Relaxed structures from a DFT study of Ir(CO) adsorbed on Si-terminated IrSi(011) (axes b < a < c)

They can include metastable forms and reference structures, such as a clean host or a free molecule. Learned potentials proposed many of the starting structures, and made any amorphous part.

A slab (CIr49OSi48), relaxed in rev-vdW-DF2 with the first 48 atoms held:
99
Lattice="13.176 0 0 -5.5698 11.9409 0 0 0 25" pbc="T T F"
Si 6.923 2.416 6
Si -0.296 2.818 6
Si 2.237 5.401 6
Si 8.194 5.803 6
Si -2.449 8.386 6
Si 3.507 8.788 6
Si 6.04 11.371 6
Si -1.179 11.774 6
Ir 0.398 0.6 6.788
Ir 4.62 2.107 6.788
Ir 8.888 3.585 6.788
Ir -0.066 5.092 6.788
Ir 4.201 6.571 6.788
Ir 8.423 8.078 6.788
Ir -0.485 9.556 6.788
Ir 3.737 11.063 6.788
Ir 6.696 0.194 7.05
Ir 10.963 1.672 7.05
Ir 2.009 3.179 7.05
Ir 6.277 4.657 7.05
Ir -2.677 6.164 7.05
Ir 1.59 7.643 7.05
Ir 5.812 9.15 7.05
Ir -3.096 10.628 7.05
Si 2.703 0.961 7.837
Si 8.66 1.364 7.837
Si 11.193 3.947 7.837
Si 3.973 4.349 7.837
Si 6.506 6.932 7.837
Si -0.713 7.334 7.837
Si 1.82 9.917 7.837
Si 7.777 10.319 7.837
Si 12.434 0.724 8.916
Si 5.215 1.126 8.916
Si 7.747 3.709 8.916
Si 0.528 4.111 8.916
Si 3.061 6.694 8.916
Si 9.018 7.096 8.916
Si -1.625 9.68 8.916
Si 4.331 10.082 8.916
Ir 10.131 0.415 9.704
Ir 1.222 1.894 9.704
Ir 5.444 3.401 9.704
Ir 9.712 4.879 9.704
Ir 0.758 6.386 9.704
Ir 5.025 7.864 9.704
Ir -3.929 9.371 9.704
Ir 0.339 10.849 9.704
Ir 7.533 1.511 9.934
Ir -1.374 2.978 9.918
Ir 2.838 4.483 9.913
Ir 7.115 5.965 9.918
Ir -1.826 7.502 9.939
Ir 2.43 8.956 9.915
Ir 6.641 10.461 9.909
Ir -2.276 11.918 9.924
Si -1.172 5.263 10.746
Si 4.818 5.637 10.745
Si 7.311 8.248 10.743
Si 3.524 2.259 10.773
Si 9.519 2.653 10.752
Si 0.161 8.628 10.765
Si 2.63 11.236 10.759
Si -4.568 11.609 10.76
Si -0.802 11.108 11.771
Si 0.117 2.15 11.888
Si 6.131 2.52 11.873
Si 8.608 5.139 11.881
Si 1.455 5.485 11.882
Si 3.915 8.118 11.872
Si -3.26 8.486 11.871
Si 5.273 11.48 11.89
Ir 6.806 0.298 12.557
Ir 10.982 1.856 12.614
Ir 2.178 3.281 12.597
Ir 6.299 4.85 12.593
Ir -2.522 6.265 12.595
Ir 1.594 7.829 12.604
Ir 5.964 9.263 12.587
Ir -3.068 10.791 12.715
Ir 8.376 2.893 12.798
Ir -0.481 4.336 12.805
Ir 3.689 5.88 12.805
Ir 7.997 7.327 12.803
Ir -1.063 8.855 12.794
Ir 3.315 10.303 12.808
Ir 7.516 11.851 12.835
Ir 4.207 1.396 12.923
Si 9.074 0.646 13.419
Si 10.35 4.057 13.418
Si -0.277 6.624 13.416
Si 5.663 7.047 13.422
Si 1.866 1.091 13.466
Si 4.427 3.671 13.456
Si 8.202 9.595 13.465
Si 1.162 9.876 13.708
Ir -0.712 11.046 14.295
C 5.253 0.23 15.724
O 5.553 0.911 16.614

A slab (CIr49OSi48), relaxed in rev-vdW-DF2 with the first 48 atoms held:
99
Lattice="13.176 0 0 -5.5698 11.9409 0 0 0 25" pbc="T T F"
Si 6.923 2.416 6
Si -0.296 2.818 6
Si 2.237 5.401 6
Si 8.194 5.803 6
Si -2.449 8.386 6
Si 3.507 8.788 6
Si 6.04 11.371 6
Si -1.179 11.774 6
Ir 0.398 0.6 6.788
Ir 4.62 2.107 6.788
Ir 8.888 3.585 6.788
Ir -0.066 5.092 6.788
Ir 4.201 6.571 6.788
Ir 8.423 8.078 6.788
Ir -0.485 9.556 6.788
Ir 3.737 11.063 6.788
Ir 6.696 0.194 7.05
Ir 10.963 1.672 7.05
Ir 2.009 3.179 7.05
Ir 6.277 4.657 7.05
Ir -2.677 6.164 7.05
Ir 1.59 7.643 7.05
Ir 5.812 9.15 7.05
Ir -3.096 10.628 7.05
Si 2.703 0.961 7.837
Si 8.66 1.364 7.837
Si 11.193 3.947 7.837
Si 3.973 4.349 7.837
Si 6.506 6.932 7.837
Si -0.713 7.334 7.837
Si 1.82 9.917 7.837
Si 7.777 10.319 7.837
Si 12.434 0.724 8.916
Si 5.215 1.126 8.916
Si 7.747 3.709 8.916
Si 0.528 4.111 8.916
Si 3.061 6.694 8.916
Si 9.018 7.096 8.916
Si -1.625 9.68 8.916
Si 4.331 10.082 8.916
Ir 10.131 0.415 9.704
Ir 1.222 1.894 9.704
Ir 5.444 3.401 9.704
Ir 9.712 4.879 9.704
Ir 0.758 6.386 9.704
Ir 5.025 7.864 9.704
Ir -3.929 9.371 9.704
Ir 0.339 10.849 9.704
Ir 7.531 1.51 9.915
Ir -1.373 2.987 9.933
Ir 2.84 4.491 9.918
Ir 7.114 5.962 9.909
Ir -1.848 7.476 9.918
Ir 2.443 8.98 9.939
Ir 6.635 10.438 9.924
Ir -2.265 11.93 9.913
Si 3.514 2.271 10.745
Si 4.826 5.635 10.743
Si 0.137 8.625 10.746
Si 9.512 2.655 10.758
Si -1.178 5.27 10.752
Si 7.324 8.231 10.76
Si 2.624 11.256 10.765
Si -4.57 11.611 10.773
Si 5.278 11.431 11.772
Si 0.133 2.144 11.873
Si 6.143 2.502 11.872
Si 8.617 5.153 11.89
Si 1.461 5.495 11.882
Si 3.941 8.096 11.871
Si -3.229 8.478 11.888
Si -0.773 11.1 11.882
Ir 6.862 0.276 12.604
Ir 11.011 1.815 12.556
Ir 2.174 3.281 12.593
Ir 6.315 4.842 12.586
Ir -2.518 6.259 12.613
Ir 1.616 7.826 12.595
Ir -3.076 10.823 12.597
Ir 5.949 9.244 12.716
Ir 4.212 1.351 12.805
Ir 8.378 2.881 12.807
Ir -0.477 4.336 12.799
Ir 3.701 5.867 12.803
Ir 8.005 7.343 12.835
Ir -0.995 8.86 12.805
Ir 3.346 10.243 12.793
Ir 7.535 11.865 12.923
Si 4.435 3.634 13.422
Si 10.367 4.018 13.419
Si -0.257 6.617 13.418
Si 0.992 10.012 13.416
Si 1.897 1.086 13.456
Si 5.67 7.011 13.466
Si 8.248 9.615 13.466
Si 8.902 0.749 13.707
Ir 5.184 11.485 14.296
C 11.605 0.373 15.728
O 12.096 0.93 16.62

A slab (CIr49OSi48), relaxed in rev-vdW-DF2 with the first 48 atoms held:
99
Lattice="13.176 0 0 -5.5698 11.9409 0 0 0 25" pbc="T T F"
Si 6.923 2.416 6
Si -0.296 2.818 6
Si 2.237 5.401 6
Si 8.194 5.803 6
Si -2.449 8.386 6
Si 3.507 8.788 6
Si 6.04 11.371 6
Si -1.179 11.774 6
Ir 0.398 0.6 6.788
Ir 4.62 2.107 6.788
Ir 8.888 3.585 6.788
Ir -0.066 5.092 6.788
Ir 4.201 6.571 6.788
Ir 8.423 8.078 6.788
Ir -0.485 9.556 6.788
Ir 3.737 11.063 6.788
Ir 6.696 0.194 7.05
Ir 10.963 1.672 7.05
Ir 2.009 3.179 7.05
Ir 6.277 4.657 7.05
Ir -2.677 6.164 7.05
Ir 1.59 7.643 7.05
Ir 5.812 9.15 7.05
Ir -3.096 10.628 7.05
Si 2.703 0.961 7.837
Si 8.66 1.364 7.837
Si 11.193 3.947 7.837
Si 3.973 4.349 7.837
Si 6.506 6.932 7.837
Si -0.713 7.334 7.837
Si 1.82 9.917 7.837
Si 7.777 10.319 7.837
Si 12.434 0.724 8.916
Si 5.215 1.126 8.916
Si 7.747 3.709 8.916
Si 0.528 4.111 8.916
Si 3.061 6.694 8.916
Si 9.018 7.096 8.916
Si -1.625 9.68 8.916
Si 4.331 10.082 8.916
Ir 10.131 0.415 9.704
Ir 1.222 1.894 9.704
Ir 5.444 3.401 9.704
Ir 9.712 4.879 9.704
Ir 0.758 6.386 9.704
Ir 5.025 7.864 9.704
Ir -3.929 9.371 9.704
Ir 0.339 10.849 9.704
Ir 7.521 1.493 9.923
Ir -1.375 2.984 9.919
Ir 2.837 4.48 9.915
Ir 7.117 5.963 9.909
Ir -1.865 7.458 9.905
Ir 2.438 8.958 9.879
Ir 6.638 10.458 9.915
Ir -2.256 11.933 9.905
Si 3.519 2.264 10.747
Si 9.507 2.65 10.742
Si 4.819 5.634 10.736
Si 7.311 8.242 10.747
Si 0.116 8.644 10.654
Si -4.556 11.611 10.736
Si -1.177 5.254 10.783
Si 2.611 11.222 10.771
Si 0.104 2.157 11.889
Si 6.151 2.469 11.889
Si 8.618 5.129 11.889
Si 1.433 5.446 11.892
Si 3.93 8.107 11.852
Si -3.248 8.454 11.873
Si -0.746 11.068 11.898
Si 5.245 11.446 11.885
Ir 1.616 7.766 12.349
Ir 10.977 1.843 12.595
Ir 2.173 3.258 12.597
Ir 6.302 4.825 12.569
Ir -2.507 6.253 12.628
Ir 5.963 9.24 12.606
Ir -3.08 10.808 12.554
Ir 6.843 0.253 12.659
Ir -1.009 8.8 12.682
Ir 4.208 1.33 12.809
Ir 8.383 2.874 12.8
Ir 3.697 5.856 12.802
Ir 8.003 7.317 12.81
Ir 3.307 10.273 12.818
Ir 7.49 11.839 12.798
Ir -0.471 4.346 12.857
Si 9.093 0.624 13.431
Si 1.863 1.047 13.414
Si 4.427 3.62 13.411
Si 10.353 4.04 13.432
Si 5.664 7.018 13.414
Si 8.222 9.605 13.411
Si 0.946 9.959 13.541
Si -0.262 6.649 13.581
Ir 1.016 8.074 14.943
C 0.293 8.363 16.631
O -0.238 8.555 17.644

A slab (CIr49OSi48), relaxed in rev-vdW-DF2 with the first 48 atoms held:
99
Lattice="13.176 0 0 -5.5698 11.9409 0 0 0 25" pbc="T T F"
Si 6.923 2.416 6
Si -0.296 2.818 6
Si 2.237 5.401 6
Si 8.194 5.803 6
Si -2.449 8.386 6
Si 3.507 8.788 6
Si 6.04 11.371 6
Si -1.179 11.774 6
Ir 0.398 0.6 6.788
Ir 4.62 2.107 6.788
Ir 8.888 3.585 6.788
Ir -0.066 5.092 6.788
Ir 4.201 6.571 6.788
Ir 8.423 8.078 6.788
Ir -0.485 9.556 6.788
Ir 3.737 11.063 6.788
Ir 6.696 0.194 7.05
Ir 10.963 1.672 7.05
Ir 2.009 3.179 7.05
Ir 6.277 4.657 7.05
Ir -2.677 6.164 7.05
Ir 1.59 7.643 7.05
Ir 5.812 9.15 7.05
Ir -3.096 10.628 7.05
Si 2.703 0.961 7.837
Si 8.66 1.364 7.837
Si 11.193 3.947 7.837
Si 3.973 4.349 7.837
Si 6.506 6.932 7.837
Si -0.713 7.334 7.837
Si 1.82 9.917 7.837
Si 7.777 10.319 7.837
Si 12.434 0.724 8.916
Si 5.215 1.126 8.916
Si 7.747 3.709 8.916
Si 0.528 4.111 8.916
Si 3.061 6.694 8.916
Si 9.018 7.096 8.916
Si -1.625 9.68 8.916
Si 4.331 10.082 8.916
Ir 10.131 0.415 9.704
Ir 1.222 1.894 9.704
Ir 5.444 3.401 9.704
Ir 9.712 4.879 9.704
Ir 0.758 6.386 9.704
Ir 5.025 7.864 9.704
Ir -3.929 9.371 9.704
Ir 0.339 10.849 9.704
Ir 3.316 0.004 9.922
Ir 7.53 1.509 9.913
Ir -1.381 2.98 9.927
Ir 2.84 4.488 9.937
Ir 7.116 5.964 9.917
Ir -1.847 7.472 9.912
Ir 2.427 8.952 9.917
Ir 6.674 10.496 9.951
Si 7.327 8.245 10.74
Si 0.128 8.626 10.75
Si 2.621 11.233 10.748
Si 3.493 2.287 10.783
Si 9.495 2.66 10.769
Si -1.168 5.253 10.786
Si 4.832 5.634 10.751
Si -4.512 11.618 10.783
Si 0.112 2.176 11.771
Si 6.172 2.547 11.883
Si 8.623 5.159 11.892
Si 1.445 5.501 11.896
Si 3.913 8.124 11.883
Si -3.23 8.503 11.891
Si -0.77 11.121 11.874
Si 5.217 11.467 11.853
Ir 6.857 0.324 12.59
Ir 6.315 4.866 12.621
Ir -2.498 6.294 12.604
Ir 1.612 7.849 12.591
Ir 5.961 9.244 12.566
Ir -3.086 10.852 12.64
Ir 10.998 1.85 12.657
Ir 2.115 3.309 12.707
Ir 4.23 1.375 12.819
Ir 3.69 5.876 12.795
Ir 8.017 7.349 12.807
Ir -0.996 8.887 12.815
Ir 3.319 10.325 12.814
Ir 7.396 11.83 12.769
Ir 8.407 2.921 12.852
Ir -0.476 4.391 12.959
Si 9.089 0.664 13.443
Si 4.42 3.652 13.421
Si 5.665 7.054 13.417
Si 8.208 9.637 13.437
Si 0.981 10.049 13.423
Si 10.365 4.092 13.473
Si -0.255 6.673 13.461
Si 2.109 0.951 13.762
Ir 0.208 2.087 14.283
C -0.567 1.312 15.788
O 12.135 0.808 16.719

A slab (CIr49OSi48), relaxed in rev-vdW-DF2 with the first 48 atoms held:
99
Lattice="13.176 0 0 -5.5698 11.9409 0 0 0 25" pbc="T T F"
Si 6.923 2.416 6
Si -0.296 2.818 6
Si 2.237 5.401 6
Si 8.194 5.803 6
Si -2.449 8.386 6
Si 3.507 8.788 6
Si 6.04 11.371 6
Si -1.179 11.774 6
Ir 0.398 0.6 6.788
Ir 4.62 2.107 6.788
Ir 8.888 3.585 6.788
Ir -0.066 5.092 6.788
Ir 4.201 6.571 6.788
Ir 8.423 8.078 6.788
Ir -0.485 9.556 6.788
Ir 3.737 11.063 6.788
Ir 6.696 0.194 7.05
Ir 10.963 1.672 7.05
Ir 2.009 3.179 7.05
Ir 6.277 4.657 7.05
Ir -2.677 6.164 7.05
Ir 1.59 7.643 7.05
Ir 5.812 9.15 7.05
Ir -3.096 10.628 7.05
Si 2.703 0.961 7.837
Si 8.66 1.364 7.837
Si 11.193 3.947 7.837
Si 3.973 4.349 7.837
Si 6.506 6.932 7.837
Si -0.713 7.334 7.837
Si 1.82 9.917 7.837
Si 7.777 10.319 7.837
Si 12.434 0.724 8.916
Si 5.215 1.126 8.916
Si 7.747 3.709 8.916
Si 0.528 4.111 8.916
Si 3.061 6.694 8.916
Si 9.018 7.096 8.916
Si -1.625 9.68 8.916
Si 4.331 10.082 8.916
Ir 10.131 0.415 9.704
Ir 1.222 1.894 9.704
Ir 5.444 3.401 9.704
Ir 9.712 4.879 9.704
Ir 0.758 6.386 9.704
Ir 5.025 7.864 9.704
Ir -3.929 9.371 9.704
Ir 0.339 10.849 9.704
Ir 7.524 1.506 9.914
Ir -1.377 2.974 9.913
Ir 2.846 4.495 9.916
Ir 7.12 5.971 9.932
Ir -1.846 7.481 9.911
Ir 2.43 8.944 9.913
Ir 6.638 10.47 9.919
Ir -2.259 11.932 9.921
Si -1.166 5.255 10.732
Si 7.32 8.262 10.704
Si 0.132 8.625 10.748
Si 2.628 11.231 10.737
Si 3.511 2.276 10.752
Si 9.511 2.643 10.752
Si 4.82 5.635 10.764
Si -4.53 11.595 10.756
Si 0.12 2.163 11.881
Si 6.145 2.494 11.888
Si 8.591 5.088 11.868
Si 1.459 5.491 11.884
Si 3.932 8.1 11.893
Si -3.247 8.5 11.896
Si -0.772 11.108 11.888
Si 5.263 11.47 11.858
Ir -2.538 6.26 12.546
Ir 5.994 9.251 12.503
Ir 6.86 0.283 12.595
Ir 10.997 1.855 12.609
Ir 2.172 3.285 12.605
Ir 6.283 4.824 12.595
Ir 1.613 7.831 12.595
Ir -3.072 10.812 12.645
Ir 8.003 7.287 12.74
Ir 4.201 1.352 12.813
Ir 8.384 2.876 12.818
Ir -0.488 4.348 12.806
Ir 3.691 5.881 12.83
Ir -0.999 8.861 12.812
Ir 3.334 10.304 12.783
Ir 7.495 11.84 12.789
Si 9.118 0.637 13.421
Si 1.86 1.071 13.421
Si 4.42 3.631 13.436
Si 10.359 4.051 13.417
Si -0.28 6.626 13.403
Si 0.989 10.016 13.417
Si 5.663 6.992 13.539
Si 8.238 9.628 13.55
Ir 6.878 8.343 15.004
C 5.836 9.236 16.249
O 5.123 9.848 16.93
